Relaxed point defects in Cu2HgGeSeS3 (Cm)

Each is one defect in a periodic cell, named by the atoms that it adds and removes. Nearby atoms may have rearranged, and its site needn't be the most stable one. Unless it was free, the lattice is the bulk crystal's, which may come from another functional.

As in place of one Se atom (AsCu12Ge6Hg6S18Se5, charge -1), relaxed in r2SCAN:
48
Lattice="3.8916 -7.8769 -5.3252 4.0022 -7.8769 5.3175 -7.8938 -7.8769 0.0077" pbc="T T T"
S -2.042 -13.591 -4.178
S 1.896 -9.634 -4.184
Ge -2.039 -11.823 -2.793
Hg 2.003 -11.775 -2.756
Ge 1.988 -7.88 -2.699
Hg -2.177 -15.802 -2.566
Se -0.216 -19.676 -1.267
S 0.153 -15.761 -1.345
Se 3.764 -15.757 -1.289
S -3.764 -11.772 -1.318
Se -0.196 -11.806 -1.271
S 4.098 -11.843 -1.298
Se -4.143 -7.852 -1.27
S 0.147 -7.879 -1.327
Se -0.199 -3.928 -1.268
As 3.716 -7.866 -1.089
Cu -3.951 -13.649 -0.056
Cu 0.004 -21.773 0.001
Cu 3.95 -17.83 -0.006
Cu -0.016 -17.603 0.002
Cu -0.019 -13.91 -0.012
Cu 3.934 -13.714 0.016
Cu 3.938 -9.958 -0.029
Cu -3.914 -9.919 0.007
Cu 0.019 -9.733 0.005
Cu 0.016 -6.021 -0.002
Cu -3.943 -5.803 0.016
Cu 0.013 -1.855 0.009
S 1.955 -17.912 1.125
S 5.899 -14.004 1.13
S 1.931 -13.601 1.141
S -5.906 -10.041 1.127
S -1.976 -6.094 1.147
S 1.964 -5.691 1.143
S -1.998 -17.555 1.175
S -1.998 -13.972 1.152
S 1.964 -10.067 1.155
S -1.975 -9.651 1.163
Ge -1.994 -15.759 2.549
Hg 2.059 -7.875 2.541
Ge 1.932 -3.918 2.544
Hg -1.883 -19.76 2.582
Hg 2.061 -15.776 2.58
Hg -1.905 -11.83 2.6
Ge 1.943 -11.833 2.559
Ge -1.998 -7.868 2.559
S -3.732 -15.753 4.001
S 0.213 -11.82 4.021

As in place of one Se atom (AsCu12Ge6Hg6S18Se5, charge +1, atomic moments summing to 1.6 μB), relaxed in r2SCAN:
48
Lattice="3.8916 -7.8769 -5.3252 4.0022 -7.8769 5.3175 -7.8938 -7.8769 0.0077" pbc="T T T"
S -2.05 -13.602 -4.165
S 1.898 -9.628 -4.185
Ge -2.044 -11.819 -2.783
Hg 1.95 -11.787 -2.782
Ge 1.95 -7.875 -2.724
Hg -2.138 -15.757 -2.599
S 0.145 -15.742 -1.35
Se -0.217 -19.664 -1.25
Se 3.743 -15.729 -1.26
S -3.807 -11.821 -1.331
Se -0.209 -11.801 -1.265
S 4.082 -11.796 -1.345
Se -4.132 -7.877 -1.265
S 0.133 -7.876 -1.318
Se -0.207 -3.92 -1.259
As 3.735 -7.859 -1.117
Cu 0.014 -21.75 -0.004
Cu 3.946 -17.822 -0.007
Cu -0.008 -17.578 -0.009
Cu -0.033 -13.896 -0.02
Cu -3.942 -13.661 0.025
Cu 3.933 -13.641 -0.007
Cu -3.948 -9.966 -0.002
Cu 3.931 -9.956 0
Cu -0.012 -9.732 0.001
Cu -0.012 -6.016 -0.003
Cu -3.97 -5.817 0.008
Cu 0.015 -1.858 0.008
S 1.949 -17.92 1.127
S 5.906 -13.988 1.123
S 1.931 -13.595 1.135
S -1.997 -6.086 1.145
S -1.995 -17.522 1.16
S -1.978 -13.956 1.185
S 1.94 -10.056 1.158
S -5.919 -10.018 1.151
S -1.997 -9.647 1.158
S 1.941 -5.719 1.155
Hg 5.964 -11.867 2.549
Ge 1.955 -3.916 2.539
Ge -1.989 -15.751 2.57
Hg 2.06 -15.767 2.555
Hg -1.914 -11.782 2.623
Ge 1.938 -11.841 2.561
Ge -1.997 -7.863 2.556
Hg 2.038 -7.899 2.604
S -3.731 -15.745 4.011
S 0.206 -11.819 4.025

As in place of one Se atom (AsCu12Ge6Hg6S18Se5, atomic moments summing to 0.8 μB), loosely relaxed in r2SCAN:
48
Lattice="3.8916 -7.8769 -5.3252 4.0022 -7.8769 5.3175 -7.8938 -7.8769 0.0077" pbc="T T T"
S -2.04 -13.621 -4.175
S 1.902 -9.642 -4.184
Ge -2.035 -11.844 -2.799
Hg 1.955 -11.805 -2.787
Ge 1.948 -7.887 -2.722
Hg -2.168 -15.807 -2.597
S 0.143 -15.761 -1.358
Se -0.215 -19.679 -1.259
Se 3.747 -15.746 -1.276
S -3.791 -11.822 -1.345
Se -0.211 -11.805 -1.266
S 4.085 -11.806 -1.337
Se -4.136 -7.882 -1.27
S 0.135 -7.878 -1.33
Se -0.211 -3.927 -1.267
As 3.725 -7.845 -1.111
Cu 0.015 -21.767 -0.006
Cu 3.946 -17.832 -0.007
Cu -0.004 -17.595 -0.01
Cu -0.01 -13.911 -0.033
Cu 3.945 -13.669 -0.008
Cu -3.94 -13.649 0.016
Cu -3.935 -9.974 -0.01
Cu 3.97 -9.953 -0.011
Cu 0.013 -9.729 0
Cu 0.002 -6.024 -0.007
Cu -3.964 -5.811 -0.001
Cu 0.013 -1.855 0.002
S 1.951 -17.93 1.125
S 5.911 -14.004 1.122
S 1.938 -13.594 1.124
S -5.913 -10.034 1.131
S 1.967 -10.048 1.136
S -1.985 -9.653 1.145
S -1.991 -6.103 1.134
S -1.979 -17.535 1.166
S -1.971 -13.975 1.159
S 1.944 -5.699 1.154
Ge 1.942 -11.833 2.546
Ge -2.008 -7.873 2.548
Ge 1.951 -3.912 2.54
Ge -1.994 -15.753 2.563
Hg 2.056 -15.776 2.551
Hg 5.963 -11.883 2.558
Hg -1.918 -11.8 2.592
Hg 2.044 -7.883 2.571
S -3.735 -15.753 4
S 0.208 -11.821 4.008

One interstitial H atom (Cu12Ge6HHg6S18Se6, charge +1), loosely relaxed in r2SCAN:
49
Lattice="3.8916 -7.8769 -5.3252 4.0022 -7.8769 5.3175 -7.8938 -7.8769 0.0077" pbc="T T T"
S -2.016 -13.575 -4.204
S 1.86 -9.635 -4.213
Hg -2.227 -15.797 -2.951
Hg 2.005 -11.776 -2.783
Ge 1.866 -7.869 -2.796
Ge -2.023 -11.844 -2.743
S 0.098 -15.496 -1.557
Se -0.17 -19.687 -1.327
Se 3.736 -15.736 -1.278
S -3.778 -11.844 -1.319
Se -0.169 -11.811 -1.271
S 4.097 -11.819 -1.329
Se -4.153 -7.877 -1.262
S 0.148 -7.886 -1.333
Se 3.7 -7.857 -1.266
Se -0.189 -3.913 -1.291
H 0.197 -16.767 -1.013
Cu 3.877 -9.956 -0.06
Cu 0.052 -6.005 -0.062
Cu 0.025 -21.748 -0.009
Cu 3.911 -17.828 -0.04
Cu -3.956 -13.681 0.009
Cu 3.962 -13.672 -0.007
Cu -3.952 -9.983 -0.041
Cu -0.007 -9.744 -0.007
Cu -3.911 -5.805 -0.012
Cu -0.035 -1.86 -0.009
Cu -0.009 -13.856 0.06
Cu -0.125 -18.131 0.462
S -2.001 -13.981 1.137
S 5.918 -13.976 1.109
S 1.968 -13.588 1.135
S -5.94 -10.081 1.092
S 1.934 -10.032 1.135
S -2.012 -9.653 1.102
S -1.935 -6.062 1.083
S 1.954 -5.723 1.144
S 1.962 -17.931 1.176
S -2.109 -17.513 1.152
Ge -1.886 -7.846 2.431
Hg -1.83 -11.816 2.542
Ge 1.962 -11.809 2.537
Ge 1.935 -3.948 2.541
Hg -1.89 -19.722 2.577
Ge -2.004 -15.738 2.568
Hg 2.032 -15.731 2.586
Hg 2.062 -7.895 2.578
S -3.738 -15.738 4.019
S 0.23 -11.819 4.002

One interstitial H atom (Cu12Ge6HHg6S18Se6, charge -1), relaxed in r2SCAN:
49
Lattice="3.8916 -7.8769 -5.3252 4.0022 -7.8769 5.3175 -7.8938 -7.8769 0.0077" pbc="T T T"
S -2.056 -13.598 -4.189
S 1.919 -9.709 -4.152
Hg -1.923 -15.791 -2.782
Ge -2.067 -11.84 -2.782
Ge 1.932 -7.938 -2.76
Hg 1.995 -11.859 -2.531
Se -0.447 -19.687 -1.356
S 0.169 -15.782 -1.306
S -3.78 -11.841 -1.307
Se -4.12 -7.855 -1.257
S 0.166 -7.943 -1.335
Se 3.793 -7.928 -1.272
Se -0.226 -3.959 -1.251
Se 3.735 -15.767 -1.225
Se -0.26 -11.833 -1.228
S 4.076 -11.866 -1.083
Cu -0.01 -21.689 -0.051
Cu -0.02 -17.697 -0.051
Cu 3.976 -17.871 0.018
Cu -0.004 -13.939 0.014
Cu -3.873 -13.734 -0.018
Cu -3.843 -9.949 -0.024
Cu 0.022 -9.762 0.029
Cu 0.022 -6.11 0.008
Cu -3.918 -5.791 0.021
Cu 0.029 -1.84 0
Cu 3.954 -13.749 0.14
Cu 3.958 -9.958 0.093
S 1.944 -17.959 1.114
S -5.838 -9.962 1.053
S 2.029 -5.842 1.065
S -1.969 -17.541 1.195
S -1.959 -13.985 1.182
S 5.942 -14.022 1.184
S 1.919 -13.627 1.189
S 1.954 -10.04 1.196
S -1.948 -9.685 1.191
S -1.971 -6.108 1.179
H 0.097 -3.947 1.49
Ge 1.469 -3.957 2.279
Hg -1.923 -19.725 2.619
Ge -1.985 -15.759 2.576
Hg 2.053 -15.835 2.569
Ge 1.93 -11.836 2.567
Ge -1.985 -7.895 2.56
Hg 2.026 -7.852 2.621
Hg -2.091 -11.854 2.767
S -3.727 -15.73 4.019
S 0.179 -11.828 3.996

One interstitial H atom (Cu12Ge6HHg6S18Se6, atomic moments summing to 0.8 μB), relaxed in r2SCAN:
49
Lattice="3.8916 -7.8769 -5.3252 4.0022 -7.8769 5.3175 -7.8938 -7.8769 0.0077" pbc="T T T"
S -2.037 -13.595 -4.161
S 1.891 -9.665 -4.16
Hg -2.043 -15.76 -2.774
Ge 1.844 -7.875 -2.781
Ge -2.044 -11.849 -2.727
Hg 1.933 -11.821 -2.683
S 0.12 -15.801 -1.42
S 0.04 -7.892 -1.412
Se -0.223 -19.675 -1.261
S -3.803 -11.819 -1.303
S 4.104 -11.769 -1.336
Se 3.691 -7.851 -1.271
Se -0.209 -3.902 -1.256
Se 3.693 -15.719 -1.226
Se -0.222 -11.929 -1.174
Se -4.221 -7.851 -1.165
Cu 0.008 -9.746 -0.075
Cu -0.021 -6.057 -0.06
Cu 0.029 -21.762 -0.003
Cu 3.967 -17.839 -0.009
Cu 0.021 -17.602 0.035
Cu -3.971 -13.673 0.01
Cu 4.058 -13.623 -0.041
Cu -3.93 -9.958 0.004
Cu 3.952 -9.923 -0.004
Cu -3.929 -5.762 0.02
Cu -0.015 -1.856 0.013
Cu 0.079 -14.162 0.232
S 5.949 -13.97 1.144
S 2.096 -13.386 1.116
S -5.932 -10.034 1.127
S 1.952 -9.91 1.134
S -1.972 -9.646 1.122
S -1.973 -6.077 1.143
S 1.91 -5.686 1.124
S 2.001 -17.996 1.153
S -1.996 -17.512 1.161
H 0.402 -15.45 1.164
S -2.041 -13.972 1.192
Hg 1.87 -15.717 2.494
Ge 1.969 -11.68 2.54
Ge -1.994 -7.869 2.522
Ge 1.939 -3.913 2.534
Hg -1.922 -19.687 2.588
Ge -2.03 -15.756 2.6
Hg -1.923 -11.779 2.606
Hg 1.981 -7.796 2.612
S -3.781 -15.75 4.02
S 0.221 -11.797 3.982
